Relaxed structures from a DFT study of SiH2Cl2 adsorbed on Ge(100)-(2×1), with one OH and one H on each dimer, and every OH on the same side of the row

They can include metastable forms and reference structures, such as a clean host or a free molecule. Learned potentials proposed many of the starting structures, and made any amorphous part.

A slab (Cl2Ge56H26O4Si), relaxed in r2SCAN+rVV10 with the first 32 atoms held:
89
Lattice="11.3135 0 0 0 11.3135 0 0 0 32" pbc="T T F"
H 3.679 0.85 5.012
H 9.329 0.845 5
H 4.81 1.982 5.005
H 10.466 1.981 5.005
H 0.845 3.673 5
H 6.507 3.678 5.011
H 1.98 4.81 5.005
H 7.639 4.811 5.005
H 3.673 6.502 5
H 9.335 6.507 5.012
H 4.809 7.638 5.005
H 10.467 7.639 5.005
H 0.85 9.335 5.012
H 6.502 9.33 5
H 1.982 10.467 5.005
H 7.637 10.466 5.005
Ge 2.828 0 5.94
Ge 8.485 0 5.94
Ge 0 2.828 5.94
Ge 5.657 2.828 5.94
Ge 2.828 5.657 5.94
Ge 8.485 5.657 5.94
Ge 0 8.485 5.94
Ge 5.657 8.485 5.94
Ge 1.414 1.414 7.354
Ge 7.071 1.414 7.354
Ge 4.243 4.243 7.354
Ge 9.899 4.243 7.354
Ge 1.414 7.071 7.354
Ge 7.071 7.071 7.354
Ge 4.243 9.899 7.354
Ge 9.899 9.899 7.354
Ge 11.29 0.019 8.76
Ge 8.495 2.803 8.757
Ge 2.809 2.853 8.763
Ge 0.027 5.648 8.762
Ge 5.632 5.676 8.761
Ge 2.841 8.453 8.756
Ge 8.467 8.508 8.764
Ge 5.686 11.302 8.761
Ge 4.266 1.438 10.095
Ge 7.061 4.234 10.09
Ge 9.918 7.09 10.099
Ge 1.398 9.878 10.085
Ge 9.888 1.41 10.244
Ge 1.423 4.256 10.253
Ge 4.224 7.054 10.25
Ge 7.077 9.908 10.251
Ge 8.522 5.625 11.416
Ge 2.872 11.267 11.396
Ge 5.64 2.868 11.513
Ge 11.302 8.508 11.516
Ge 8.486 0.007 11.729
Ge 11.296 2.845 11.674
Ge 5.653 8.472 11.667
Ge 2.817 5.66 11.753
Ge 1.484 1.304 12.859
Ge 7.155 6.974 12.894
Ge 7.002 1.505 13.022
Ge 9.829 4.314 13.021
Ge 4.178 9.939 12.992
Ge 4.303 4.209 13.126
Ge 1.319 7.144 13.056
Ge 9.944 9.848 13.1
Ge 3.353 2.176 14.139
Ge 5.165 0.468 14.249
Ge 0.605 10.819 14.233
Ge 7.979 3.346 14.301
Ge 6.266 5.188 14.29
Ge 10.758 6.181 14.298
Ge 8.948 7.921 14.252
Ge 2.332 8.993 14.292
H 5.456 0.143 15.72
H 8.368 2.978 15.74
H 2.712 8.673 15.744
O 0.478 0.377 15.829
H 11.074 5.811 15.751
O 6.184 6.066 15.849
O 2.727 2.352 15.894
O 8.365 8.323 15.892
H 1.89 1.881 16.07
H 7.663 7.697 16.135
Cl 2.653 5.213 16.189
H 4.808 3.153 16.351
H 0.117 11.148 16.539
H 5.815 5.59 16.615
Si 3.619 3.607 17.114
H 2.866 2.93 18.179
Cl 4.845 4.781 18.472

A slab (Cl2Ge56H26O4Si), relaxed in r2SCAN+rVV10 with the first 32 atoms held:
89
Lattice="11.3135 0 0 0 11.3135 0 0 0 32" pbc="T T F"
H 3.679 0.85 5.012
H 9.329 0.845 5
H 4.81 1.982 5.005
H 10.466 1.981 5.005
H 0.845 3.673 5
H 6.507 3.678 5.011
H 1.98 4.81 5.005
H 7.639 4.811 5.005
H 3.673 6.502 5
H 9.335 6.507 5.012
H 4.809 7.638 5.005
H 10.467 7.639 5.005
H 0.85 9.335 5.012
H 6.502 9.33 5
H 1.982 10.467 5.005
H 7.637 10.466 5.005
Ge 2.828 0 5.94
Ge 8.485 0 5.94
Ge 0 2.828 5.94
Ge 5.657 2.828 5.94
Ge 2.828 5.657 5.94
Ge 8.485 5.657 5.94
Ge 0 8.485 5.94
Ge 5.657 8.485 5.94
Ge 1.414 1.414 7.354
Ge 7.071 1.414 7.354
Ge 4.243 4.243 7.354
Ge 9.899 4.243 7.354
Ge 1.414 7.071 7.354
Ge 7.071 7.071 7.354
Ge 4.243 9.899 7.354
Ge 9.899 9.899 7.354
Ge 11.291 0.017 8.762
Ge 8.499 2.795 8.755
Ge 2.81 2.853 8.764
Ge 0.031 5.646 8.76
Ge 5.631 5.677 8.762
Ge 2.837 8.458 8.757
Ge 8.466 8.508 8.763
Ge 5.684 11.305 8.76
Ge 4.261 1.433 10.098
Ge 7.055 4.219 10.08
Ge 9.923 7.093 10.092
Ge 1.406 9.889 10.095
Ge 9.888 1.403 10.25
Ge 4.222 7.063 10.249
Ge 1.423 4.255 10.254
Ge 7.075 9.91 10.25
Ge 8.533 5.603 11.387
Ge 2.871 11.28 11.418
Ge 5.642 2.855 11.514
Ge 11.298 8.518 11.515
Ge 8.476 0.004 11.738
Ge 0.003 2.822 11.673
Ge 2.821 5.666 11.748
Ge 5.634 8.497 11.67
Ge 7.143 6.956 12.838
Ge 1.51 1.321 12.894
Ge 6.983 1.489 13.039
Ge 9.84 4.293 12.995
Ge 1.329 7.166 13.05
Ge 4.172 9.964 13.027
Ge 4.291 4.19 13.113
Ge 9.955 9.865 13.112
Ge 8.974 7.858 14.144
Ge 6.279 5.16 14.227
Ge 5.127 0.512 14.296
Ge 3.306 2.253 14.265
Ge 7.998 3.329 14.283
Ge 10.792 6.139 14.282
Ge 2.312 9.018 14.315
Ge 0.593 10.858 14.279
H 5.495 0.13 15.738
H 8.372 2.998 15.735
H 11.094 5.775 15.739
O 0.455 0.469 15.813
O 6.187 6.023 15.833
O 8.184 8.188 15.796
H 2.707 8.657 15.754
H 8.489 10.503 15.753
O 2.717 2.644 15.904
H 7.516 7.519 16.046
H 1.986 2.046 16.128
H 11.307 0.021 16.537
H 5.869 5.467 16.553
Cl 10.664 8.836 16.979
Si 8.749 9.713 16.975
H 7.752 9.162 17.904
Cl 9.278 0.109 18.168

A slab (Cl2Ge56H26O4Si), relaxed in r2SCAN+rVV10 with the first 32 atoms held:
89
Lattice="11.3135 0 0 0 11.3135 0 0 0 32" pbc="T T F"
H 3.679 0.85 5.012
H 9.329 0.845 5
H 4.81 1.982 5.005
H 10.466 1.981 5.005
H 0.845 3.673 5
H 6.507 3.678 5.011
H 1.98 4.81 5.005
H 7.639 4.811 5.005
H 3.673 6.502 5
H 9.335 6.507 5.012
H 4.809 7.638 5.005
H 10.467 7.639 5.005
H 0.85 9.335 5.012
H 6.502 9.33 5
H 1.982 10.467 5.005
H 7.637 10.466 5.005
Ge 2.828 0 5.94
Ge 8.485 0 5.94
Ge 0 2.828 5.94
Ge 5.657 2.828 5.94
Ge 2.828 5.657 5.94
Ge 8.485 5.657 5.94
Ge 0 8.485 5.94
Ge 5.657 8.485 5.94
Ge 1.414 1.414 7.354
Ge 7.071 1.414 7.354
Ge 4.243 4.243 7.354
Ge 9.899 4.243 7.354
Ge 1.414 7.071 7.354
Ge 7.071 7.071 7.354
Ge 4.243 9.899 7.354
Ge 9.899 9.899 7.354
Ge 11.287 0.021 8.762
Ge 8.493 2.802 8.757
Ge 2.808 2.852 8.762
Ge 0.026 5.649 8.76
Ge 5.634 5.675 8.762
Ge 2.842 8.452 8.755
Ge 8.466 8.509 8.764
Ge 5.687 11.303 8.76
Ge 4.266 1.436 10.092
Ge 7.062 4.233 10.095
Ge 9.917 7.09 10.098
Ge 1.397 9.876 10.08
Ge 9.877 1.406 10.249
Ge 1.417 4.253 10.25
Ge 4.231 7.06 10.25
Ge 7.078 9.911 10.255
Ge 8.526 5.624 11.419
Ge 2.874 11.26 11.386
Ge 5.639 2.861 11.515
Ge 11.297 8.512 11.514
Ge 8.476 0.01 11.749
Ge 11.289 2.841 11.67
Ge 2.817 5.661 11.737
Ge 5.658 8.479 11.673
Ge 1.484 1.298 12.836
Ge 7.165 6.978 12.894
Ge 9.826 4.308 13.027
Ge 1.324 7.145 13.039
Ge 4.181 9.951 12.995
Ge 6.983 1.509 13.05
Ge 4.296 4.208 13.111
Ge 9.946 9.847 13.113
Ge 3.313 2.202 14.143
Ge 0.621 10.817 14.226
Ge 5.131 0.483 14.282
Ge 7.966 3.362 14.315
Ge 6.246 5.201 14.28
Ge 10.782 6.169 14.296
Ge 8.961 7.91 14.265
Ge 2.34 8.986 14.283
H 5.433 0.119 15.739
H 11.149 5.788 15.739
H 2.713 8.655 15.735
O 0.529 0.366 15.832
O 2.518 2.535 15.792
H 8.36 3 15.754
H 2.825 4.849 15.75
O 6.105 6.126 15.813
O 8.373 8.303 15.905
H 1.855 1.862 16.044
H 7.642 7.705 16.13
H 5.638 5.68 16.535
H 0.212 11.124 16.553
Cl 4.996 3.179 16.977
Si 3.084 4.059 16.972
H 2.086 3.508 17.901
Cl 3.615 5.768 18.164

A slab (Cl2Ge56H26O4Si), relaxed in r2SCAN+rVV10 with the first 32 atoms held:
89
Lattice="11.3135 0 0 0 11.3135 0 0 0 32" pbc="T T F"
H 3.679 0.85 5.012
H 9.329 0.845 5
H 4.81 1.982 5.005
H 10.466 1.981 5.005
H 0.845 3.673 5
H 6.507 3.678 5.011
H 1.98 4.81 5.005
H 7.639 4.811 5.005
H 3.673 6.502 5
H 9.335 6.507 5.012
H 4.809 7.638 5.005
H 10.467 7.639 5.005
H 0.85 9.335 5.012
H 6.502 9.33 5
H 1.982 10.467 5.005
H 7.637 10.466 5.005
Ge 2.828 0 5.94
Ge 8.485 0 5.94
Ge 0 2.828 5.94
Ge 5.657 2.828 5.94
Ge 2.828 5.657 5.94
Ge 8.485 5.657 5.94
Ge 0 8.485 5.94
Ge 5.657 8.485 5.94
Ge 1.414 1.414 7.354
Ge 7.071 1.414 7.354
Ge 4.243 4.243 7.354
Ge 9.899 4.243 7.354
Ge 1.414 7.071 7.354
Ge 7.071 7.071 7.354
Ge 4.243 9.899 7.354
Ge 9.899 9.899 7.354
Ge 11.291 0.019 8.762
Ge 8.501 2.801 8.758
Ge 2.809 2.85 8.761
Ge 0.026 5.641 8.759
Ge 5.634 5.677 8.76
Ge 2.841 8.463 8.76
Ge 8.465 8.508 8.761
Ge 5.68 11.3 8.761
Ge 4.251 1.426 10.097
Ge 7.064 4.232 10.086
Ge 9.913 7.084 10.089
Ge 1.407 9.895 10.097
Ge 1.418 4.245 10.249
Ge 4.233 7.067 10.247
Ge 7.075 9.907 10.25
Ge 9.89 1.405 10.25
Ge 8.515 5.631 11.419
Ge 2.85 11.296 11.441
Ge 5.653 2.841 11.488
Ge 11.304 8.499 11.492
Ge 8.482 -0.001 11.73
Ge 11.309 2.825 11.686
Ge 2.827 5.657 11.719
Ge 5.651 8.49 11.683
Ge 7.153 6.982 12.916
Ge 1.493 1.335 12.953
Ge 6.992 1.49 13.029
Ge 9.832 4.305 13
Ge 1.336 7.141 13.019
Ge 4.183 9.971 13.014
Ge 4.305 4.184 13.058
Ge 9.958 9.835 13.075
Ge 6.243 5.151 14.231
Ge 8.995 7.893 14.228
Ge 5.134 0.517 14.286
Ge 3.338 2.277 14.254
Ge 7.984 3.341 14.276
Ge 10.801 6.151 14.273
Ge 2.333 8.986 14.274
Ge 0.59 10.792 14.25
H 5.483 0.147 15.735
H 8.36 2.999 15.723
H 11.149 5.786 15.723
H 2.693 8.642 15.729
H 8.33 10.973 15.728
O 0.326 0.164 15.904
O 2.846 2.762 15.909
O 6.013 5.908 15.855
O 8.452 8.283 15.905
H 2.16 2.17 16.241
H 7.704 7.724 16.161
H 5.617 5.309 16.498
H 0.275 10.791 16.578
Si 8.493 10.72 17.17
H 9.671 9.934 17.56
Cl 6.79 9.908 17.971
Cl 8.729 1.253 18.055

A slab (Cl2Ge56H26O4Si), relaxed in r2SCAN+rVV10 with the first 32 atoms held:
89
Lattice="11.3135 0 0 0 11.3135 0 0 0 32" pbc="T T F"
H 3.679 0.85 5.012
H 9.329 0.845 5
H 4.81 1.982 5.005
H 10.466 1.981 5.005
H 0.845 3.673 5
H 6.507 3.678 5.011
H 1.98 4.81 5.005
H 7.639 4.811 5.005
H 3.673 6.502 5
H 9.335 6.507 5.012
H 4.809 7.638 5.005
H 10.467 7.639 5.005
H 0.85 9.335 5.012
H 6.502 9.33 5
H 1.982 10.467 5.005
H 7.637 10.466 5.005
Ge 2.828 0 5.94
Ge 8.485 0 5.94
Ge 0 2.828 5.94
Ge 5.657 2.828 5.94
Ge 2.828 5.657 5.94
Ge 8.485 5.657 5.94
Ge 0 8.485 5.94
Ge 5.657 8.485 5.94
Ge 1.414 1.414 7.354
Ge 7.071 1.414 7.354
Ge 4.243 4.243 7.354
Ge 9.899 4.243 7.354
Ge 1.414 7.071 7.354
Ge 7.071 7.071 7.354
Ge 4.243 9.899 7.354
Ge 9.899 9.899 7.354
Ge 11.291 0.019 8.76
Ge 8.498 2.812 8.76
Ge 2.807 2.852 8.758
Ge 0.02 5.643 8.763
Ge 5.634 5.678 8.762
Ge 2.85 8.459 8.758
Ge 8.467 8.506 8.762
Ge 5.684 11.289 8.758
Ge 4.253 1.418 10.076
Ge 7.067 4.248 10.098
Ge 9.905 7.081 10.102
Ge 1.411 9.888 10.085
Ge 9.888 1.412 10.242
Ge 1.42 4.253 10.251
Ge 4.24 7.069 10.255
Ge 7.071 9.892 10.256
Ge 2.853 11.294 11.421
Ge 5.652 2.826 11.462
Ge 8.489 5.663 11.46
Ge 0.014 8.484 11.482
Ge 8.479 0.001 11.711
Ge 11.299 2.839 11.679
Ge 2.83 5.662 11.726
Ge 5.659 8.474 11.714
Ge 1.488 1.335 12.921
Ge 6.99 1.488 13.011
Ge 4.332 4.182 13.024
Ge 9.825 4.318 13.002
Ge 7.139 6.981 13.024
Ge 1.345 7.139 13.045
Ge 9.972 9.839 13.023
Ge 4.169 9.969 13.002
Ge 3.35 2.268 14.191
Ge 0.573 10.808 14.225
Ge 5.138 0.505 14.274
Ge 7.972 3.343 14.264
Ge 6.208 5.104 14.287
Ge 10.798 6.155 14.284
Ge 9.037 7.949 14.254
Ge 2.32 9.009 14.276
H 5.478 0.153 15.729
H 8.355 2.967 15.705
H 5.849 5.469 15.732
H 11.123 5.764 15.73
H 2.697 8.707 15.729
O 0.304 0.219 15.858
O 2.788 2.76 15.864
O 8.685 8.566 15.91
H 2.713 4.399 16.067
O 2.765 5.39 16.123
H 2.065 2.188 16.157
H 8.268 7.9 16.465
H 11.163 10.926 16.453
Si 2.9 6.056 17.58
Cl 4.518 7.314 17.628
Cl 1.254 7.205 17.994
H 3.05 5.068 18.658

A slab (Cl2Ge56H26O4Si), relaxed in r2SCAN+rVV10 with the first 32 atoms held:
89
Lattice="11.3135 0 0 0 11.3135 0 0 0 32" pbc="T T F"
H 3.679 0.85 5.012
H 9.329 0.845 5
H 4.81 1.982 5.005
H 10.466 1.981 5.005
H 0.845 3.673 5
H 6.507 3.678 5.011
H 1.98 4.81 5.005
H 7.639 4.811 5.005
H 3.673 6.502 5
H 9.335 6.507 5.012
H 4.809 7.638 5.005
H 10.467 7.639 5.005
H 0.85 9.335 5.012
H 6.502 9.33 5
H 1.982 10.467 5.005
H 7.637 10.466 5.005
Ge 2.828 0 5.94
Ge 8.485 0 5.94
Ge 0 2.828 5.94
Ge 5.657 2.828 5.94
Ge 2.828 5.657 5.94
Ge 8.485 5.657 5.94
Ge 0 8.485 5.94
Ge 5.657 8.485 5.94
Ge 1.414 1.414 7.354
Ge 7.071 1.414 7.354
Ge 4.243 4.243 7.354
Ge 9.899 4.243 7.354
Ge 1.414 7.071 7.354
Ge 7.071 7.071 7.354
Ge 4.243 9.899 7.354
Ge 9.899 9.899 7.354
Ge 11.291 0.019 8.76
Ge 8.5 2.813 8.759
Ge 2.806 2.853 8.759
Ge 0.02 5.64 8.763
Ge 5.633 5.678 8.762
Ge 2.85 8.46 8.757
Ge 8.467 8.506 8.762
Ge 5.681 11.289 8.758
Ge 4.249 1.418 10.079
Ge 7.07 4.249 10.096
Ge 9.904 7.078 10.1
Ge 1.413 9.89 10.085
Ge 9.892 1.415 10.242
Ge 1.418 4.25 10.254
Ge 4.237 7.067 10.254
Ge 7.07 9.893 10.254
Ge 2.844 11.301 11.43
Ge 5.657 2.826 11.457
Ge 8.487 5.664 11.464
Ge 0.02 8.476 11.474
Ge 8.48 0.005 11.704
Ge 11.3 2.838 11.69
Ge 2.829 5.658 11.728
Ge 5.656 8.473 11.71
Ge 1.482 1.334 12.948
Ge 6.995 1.491 13.009
Ge 4.335 4.176 13.015
Ge 9.819 4.318 13.009
Ge 7.13 6.981 13.025
Ge 1.346 7.136 13.05
Ge 9.973 9.834 12.998
Ge 4.17 9.969 12.996
Ge 3.368 2.262 14.191
Ge 9.029 7.96 14.24
Ge 0.553 10.795 14.23
Ge 5.147 0.498 14.267
Ge 7.964 3.347 14.274
Ge 6.196 5.107 14.292
Ge 10.785 6.165 14.283
Ge 2.322 9.011 14.273
H 5.486 0.147 15.723
H 8.349 2.967 15.712
H 5.82 5.483 15.732
H 11.085 5.791 15.741
H 2.72 8.707 15.724
O 0.223 0.151 15.871
O 2.881 2.79 15.871
O 8.704 8.604 15.893
H 2.711 4.412 15.964
O 2.645 5.404 15.959
H 2.179 2.237 16.237
H 10.968 10.882 16.387
H 8.264 7.96 16.458
H 1.487 7.209 17.316
Si 2.501 6.15 17.376
Cl 4.266 7.039 17.925
Cl 1.97 4.817 18.835
